Relaxed surfaces of CaZn2Ga (Pnma)

Miller indices refer to the conventional cell with roughly a = 6.8 Å, b = 4.4 Å, c = 10.3 Å. A slab's termination, or an adsorbate's site, needn't be the most stable one. Unless it was free, the lattice is the bulk crystal's, which may come from another functional.

A (001) slab (8 Ca, 8 Ga and 16 Zn atoms), relaxed in r2SCAN:
32
Lattice="4.3592 0 0 0 6.805 0 0 0 33.5688" pbc="T T F"
Ca 1.09 1.875 7.472
Ga 3.269 4 7.765
Zn 3.269 6.471 8.492
Zn 1.09 4.991 8.626
Zn 3.269 1.893 9.553
Zn 1.09 0.256 10.231
Ga 1.09 2.833 10.551
Ca 3.269 4.851 10.966
Ca 3.269 1.493 12.542
Ga 1.09 6.259 12.798
Zn 1.09 3.684 13.218
Zn 3.269 5.326 13.876
Zn 1.09 1.502 14.65
Zn 3.269 3.13 15.243
Ga 3.269 0.572 15.722
Ca 1.09 5.302 15.935
Ca 1.09 1.899 17.633
Ga 3.269 3.975 17.846
Zn 3.269 6.532 18.326
Zn 1.09 4.905 18.919
Zn 3.269 1.924 19.693
Zn 1.09 0.282 20.351
Ga 1.09 2.857 20.771
Ca 3.269 4.895 21.027
Ca 3.269 1.448 22.602
Ga 1.09 6.236 23.017
Zn 1.09 3.658 23.338
Zn 3.269 5.296 24.016
Zn 1.09 1.588 24.943
Zn 3.269 3.069 25.076
Ga 3.269 0.598 25.804
Ca 1.09 5.278 26.097

A (210) slab (16 Ca, 16 Ga and 32 Zn atoms), relaxed in r2SCAN:
64
Lattice="10.136 0 0 0 11.0598 0 0 0 24.8398" pbc="T T F"
Ca 3.682 3.675 7.658
Ca 1.386 9.205 7.658
Zn 1.049 1.462 7.834
Zn 4.019 6.992 7.834
Zn 0.682 3.888 8.055
Zn 4.386 9.418 8.055
Ga 3.413 0.599 8.271
Ga 1.655 6.129 8.271
Ga 6.556 3.343 8.517
Ga 8.648 8.873 8.517
Ca 6.76 0.338 8.583
Ca 8.444 5.867 8.583
Zn 8.962 2.688 9.115
Zn 6.242 8.218 9.115
Zn 5.506 5.524 9.261
Zn 9.698 11.054 9.261
Zn 4.688 2.05 10.11
Zn 0.38 7.58 10.11
Zn 0.803 4.92 10.451
Zn 4.265 10.45 10.451
Ca 1.683 1.875 10.651
Ga 3.541 4.329 10.722
Ca 3.385 7.405 10.651
Ga 1.527 9.859 10.722
Ga 8.56 1.26 11.207
Ga 6.644 6.79 11.207
Ca 6.853 3.797 11.518
Ca 8.351 9.327 11.518
Zn 6.025 0.738 11.974
Zn 9.179 6.268 11.974
Zn 9.75 3.43 12.146
Zn 5.454 8.96 12.146
Zn 0.386 0.006 12.694
Zn 4.682 5.536 12.694
Zn 4.111 2.698 12.866
Zn 0.957 8.228 12.866
Ca 1.785 5.169 13.322
Ca 3.283 10.699 13.322
Ga 1.576 2.176 13.633
Ga 3.492 7.706 13.633
Ga 8.609 4.637 14.118
Ga 6.595 10.167 14.118
Ca 8.453 1.561 14.189
Ca 6.751 7.091 14.189
Zn 5.871 4.046 14.388
Zn 9.333 9.576 14.388
Zn 5.448 1.386 14.73
Zn 9.756 6.916 14.73
Zn 0.438 3.442 15.579
Zn 4.63 8.972 15.579
Zn 1.174 0.748 15.724
Zn 3.894 6.278 15.724
Ga 3.58 0.093 16.323
Ca 3.376 3.099 16.257
Ga 1.488 5.623 16.323
Ca 1.692 8.629 16.257
Ga 6.723 2.837 16.569
Ga 8.481 8.367 16.569
Zn 5.75 5.078 16.784
Zn 9.454 10.608 16.784
Zn 9.087 1.975 17.006
Zn 6.117 7.505 17.006
Ca 8.75 5.291 17.182
Ca 6.454 10.821 17.182

A (102) slab (12 Ca, 12 Ga and 24 Zn atoms), relaxed in r2SCAN:
48
Lattice="4.3592 0 0 0 16.9697 0 0 0 27.6259" pbc="T T F"
Ca 1.09 16.876 7.679
Ca 1.09 3.809 7.991
Ga 3.269 1.589 8.791
Zn 1.09 6.859 8.861
Ga 3.269 5.584 9.071
Zn 1.09 14.046 9.082
Zn 3.269 15.774 9.319
Zn 1.09 9.274 9.406
Ga 1.09 11.756 10.132
Zn 1.09 1.796 10.239
Zn 3.269 10.474 10.224
Zn 3.269 7.867 10.265
Zn 3.269 3.438 10.675
Ga 1.09 15.965 10.75
Ca 3.269 13.532 11.26
Ca 1.09 5.573 11.491
Ca 3.269 0.593 11.947
Ca 1.09 9.342 12.318
Zn 1.09 2.694 12.713
Ga 3.269 7.045 12.981
Zn 1.09 12.39 13.009
Zn 3.269 4.307 13.192
Zn 1.09 14.95 13.181
Ga 3.269 11.142 13.519
Ga 1.09 0.37 14.107
Zn 1.09 7.205 14.433
Zn 3.269 13.532 14.445
Ga 1.09 4.467 14.645
Zn 3.269 16.091 14.617
Zn 3.269 8.818 14.913
Ca 3.269 2.17 15.308
Ca 1.09 10.919 15.679
Ca 3.269 5.939 16.135
Ca 1.09 14.949 16.366
Ga 3.269 12.517 16.876
Zn 1.09 8.074 16.951
Zn 1.09 1.038 17.402
Zn 1.09 3.645 17.361
Zn 3.269 9.716 17.387
Ga 3.269 16.726 17.494
Zn 3.269 2.238 18.22
Zn 1.09 12.707 18.307
Zn 3.269 14.436 18.544
Ga 1.09 5.928 18.555
Zn 3.269 4.653 18.765
Ga 1.09 9.923 18.835
Ca 3.269 7.703 19.635
Ca 3.269 11.605 19.947
